Relaxed structures from a DFT study of these cases:
- (1-ethyl-1,4-cyclohexadiene)(ethylbenzene)ruthenium adsorbed on a full inhibitor layer of 3-hexyne (bound by hexyne → C6H9* + ½ H2; 2.8 per nm²) on bare TiN(100)
- the reaction Ru(PhEt)(Et-chd) → Ru(PhEt)* + Et-chd* (Ru(PhEt)(Et-chd) = (1-ethyl-1,4-cyclohexadiene)(ethylbenzene)ruthenium) at a full inhibitor layer of 3-hexyne (bound by hexyne → C6H9* + ½ H2; 2.8 per nm²) on bare TiN(100)
- (1-ethyl-1,4-cyclohexadiene)(ethylbenzene)ruthenium adsorbed on a full inhibitor layer of 3-hexyne (bound by hexyne → C6H9* + ½ H2; 2.8 per nm²), less one molecule per cell, on bare TiN(100)
- the reaction Ru(PhEt)(Et-chd) → Ru(PhEt)* + Et-chd* (Ru(PhEt)(Et-chd) = (1-ethyl-1,4-cyclohexadiene)(ethylbenzene)ruthenium) at a full inhibitor layer of 3-hexyne (bound by hexyne → C6H9* + ½ H2; 2.8 per nm²), less one molecule per cell, on bare TiN(100)

They can include metastable forms and reference structures, such as a clean host or a free molecule. Learned potentials proposed many of the starting structures, and made any amorphous part.

A slab (C24H36N80Ti80), relaxed in r2SCAN+rVV10 with the first 80 atoms held:
220
Lattice="13.3585 0 0 0 13.3585 0 0 0 25" pbc="T T F"
N 0 0 6
N 6.679 0 6
Ti 4.676 0.668 6
Ti 11.355 0.668 6
N 2.672 1.336 6
N 9.351 1.336 6
Ti 0.668 2.004 6
Ti 7.347 2.004 6
N 5.343 2.672 6
N 12.023 2.672 6
Ti 3.34 3.34 6
Ti 10.019 3.34 6
N 1.336 4.008 6
N 8.015 4.008 6
Ti 6.011 4.676 6
Ti 12.691 4.676 6
N 4.008 5.343 6
N 10.687 5.343 6
Ti 2.004 6.011 6
Ti 8.683 6.011 6
N 0 6.679 6
N 6.679 6.679 6
Ti 4.676 7.347 6
Ti 11.355 7.347 6
N 2.672 8.015 6
N 9.351 8.015 6
Ti 0.668 8.683 6
Ti 7.347 8.683 6
N 5.343 9.351 6
N 12.023 9.351 6
Ti 3.34 10.019 6
Ti 10.019 10.019 6
N 1.336 10.687 6
N 8.015 10.687 6
Ti 6.011 11.355 6
Ti 12.691 11.355 6
N 4.008 12.023 6
N 10.687 12.023 6
Ti 2.004 12.691 6
Ti 8.683 12.691 6
Ti 0 0 8.112
Ti 6.679 0 8.112
N 4.676 0.668 8.112
N 11.355 0.668 8.112
Ti 2.672 1.336 8.112
Ti 9.351 1.336 8.112
N 0.668 2.004 8.112
N 7.347 2.004 8.112
Ti 5.343 2.672 8.112
Ti 12.023 2.672 8.112
N 3.34 3.34 8.112
N 10.019 3.34 8.112
Ti 1.336 4.008 8.112
Ti 8.015 4.008 8.112
N 6.011 4.676 8.112
N 12.691 4.676 8.112
Ti 4.008 5.343 8.112
Ti 10.687 5.343 8.112
N 2.004 6.011 8.112
N 8.683 6.011 8.112
Ti 0 6.679 8.112
Ti 6.679 6.679 8.112
N 4.676 7.347 8.112
N 11.355 7.347 8.112
Ti 2.672 8.015 8.112
Ti 9.351 8.015 8.112
N 0.668 8.683 8.112
N 7.347 8.683 8.112
Ti 5.343 9.351 8.112
Ti 12.023 9.351 8.112
N 3.34 10.019 8.112
N 10.019 10.019 8.112
Ti 1.336 10.687 8.112
Ti 8.015 10.687 8.112
N 6.011 11.355 8.112
N 12.691 11.355 8.112
Ti 4.008 12.023 8.112
Ti 10.687 12.023 8.112
N 2.004 12.691 8.112
N 8.683 12.691 8.112
N 6.679 0 10.245
N 13.349 0.003 10.242
Ti 4.698 0.656 10.217
Ti 11.333 0.695 10.243
N 2.672 1.339 10.237
Ti 0.642 2.008 10.222
Ti 7.371 1.987 10.23
N 5.351 2.673 10.24
N 12.022 2.67 10.248
Ti 3.346 3.356 10.219
N 1.333 4.009 10.238
N 8.019 4.008 10.25
Ti 5.992 4.701 10.222
Ti 12.668 4.665 10.214
N 4.005 5.347 10.242
Ti 2.028 6.007 10.232
N 0.008 6.677 10.233
Ti 4.692 7.34 10.237
Ti 11.352 7.331 10.227
N 2.676 8.017 10.244
N 9.343 8.013 10.247
Ti 0.667 8.692 10.215
Ti 7.317 8.679 10.237
N 5.343 9.354 10.246
N 12.015 9.35 10.235
Ti 3.368 10.012 10.229
Ti 9.994 10.018 10.231
N 1.344 10.687 10.237
Ti 6.038 11.356 10.239
Ti 12.692 11.359 10.217
N 4.014 12.021 10.241
N 10.68 12.027 10.247
Ti 2.001 12.689 10.217
Ti 8.663 12.698 10.238
N 9.351 1.337 10.267
Ti 10.043 3.334 10.251
N 10.683 5.341 10.261
Ti 8.687 6.013 10.251
N 6.685 6.676 10.257
N 8.015 10.68 10.257
Ti 2.672 1.336 12.218
Ti 5.342 2.674 12.225
Ti 1.332 4.008 12.227
Ti 8.028 4.02 12.242
Ti 0.008 6.697 12.228
Ti 2.677 8.019 12.236
Ti 9.35 8.004 12.244
Ti 12.025 9.353 12.22
Ti 1.334 10.688 12.228
Ti 4.005 12.026 12.232
Ti 10.689 12.019 12.231
Ti 0.003 13.356 12.234
N 4.656 0.676 12.344
N 0.684 1.996 12.348
N 7.337 2.032 12.319
N 6.019 4.649 12.306
N 12.722 4.694 12.272
N 4.664 7.37 12.328
N 7.354 8.656 12.316
N 6.005 11.379 12.32
N 8.694 12.664 12.336
Ti 6.67 0.016 12.387
N 11.358 0.653 12.39
Ti 9.326 1.324 12.398
Ti 12.024 2.661 12.395
N 3.334 3.326 12.367
N 10.007 3.338 12.372
Ti 3.985 5.33 12.392
Ti 10.731 5.332 12.362
N 1.992 6.018 12.37
N 8.691 6.007 12.378
Ti 6.636 6.66 12.373
N 11.36 7.36 12.356
N 0.668 8.69 12.383
Ti 5.342 9.367 12.401
N 3.328 10.028 12.373
N 10.031 10.013 12.359
Ti 8.005 10.672 12.36
N 12.69 11.354 12.385
N 2.002 12.693 12.39
C 6.585 0.157 14.629
C 12.25 2.873 14.618
C 4.014 5.381 14.632
H 13.279 6.316 14.637
C 5.474 9.535 14.639
C 7.773 0.54 14.822
C 11.818 4.047 14.845
C 5.161 5.887 14.823
C 6.446 6.327 14.812
H 8.825 8.281 14.765
C 6.664 9.939 14.837
C 7.976 10.282 14.837
H 9.853 0.399 14.933
C 9.017 1.099 14.855
H 7.318 4.363 14.881
C 11.364 5.323 14.881
H 8.5 5.682 14.94
H 11.908 7.424 14.909
H 0.294 1.346 15.04
H 9.442 3.244 15.013
H 6.604 7.386 15.019
H 10.022 9.582 14.966
H 5.055 12.108 15.021
H 8.214 11.325 15.053
H 2.568 3.959 15.23
C 12.329 6.454 15.178
H 3.833 8.314 15.19
C 9.019 9.255 15.242
H 4.618 0.42 15.313
C 7.515 5.366 15.279
H 10.35 5.47 15.251
H 2.011 5.609 15.251
H 3.588 10.024 15.446
C 5.429 13.05 15.441
H 12.018 0.986 15.533
C 12.763 1.792 15.508
C 2.874 4.98 15.501
C 9.166 2.398 15.642
C 4.333 9.223 15.551
H 8.238 2.64 16.161
H 12.61 6.489 16.236
H 9.011 9.061 16.321
H 9.951 2.299 16.394
H 7.546 5.26 16.37
C 13.097 2.246 16.926
H 0.507 3.021 16.904
C 5.742 12.862 16.922
C 3.167 5.06 16.996
C 4.719 9.046 17.016
H 5.408 8.206 17.127
H 6.521 12.108 17.051
H 3.989 4.393 17.262
H 3.46 6.075 17.271
H 6.101 0.437 17.358
H 12.216 2.668 17.413
H 5.216 9.941 17.394
H 0.104 1.417 17.535
H 4.856 12.541 17.476
H 2.293 4.782 17.589
H 3.841 8.852 17.636
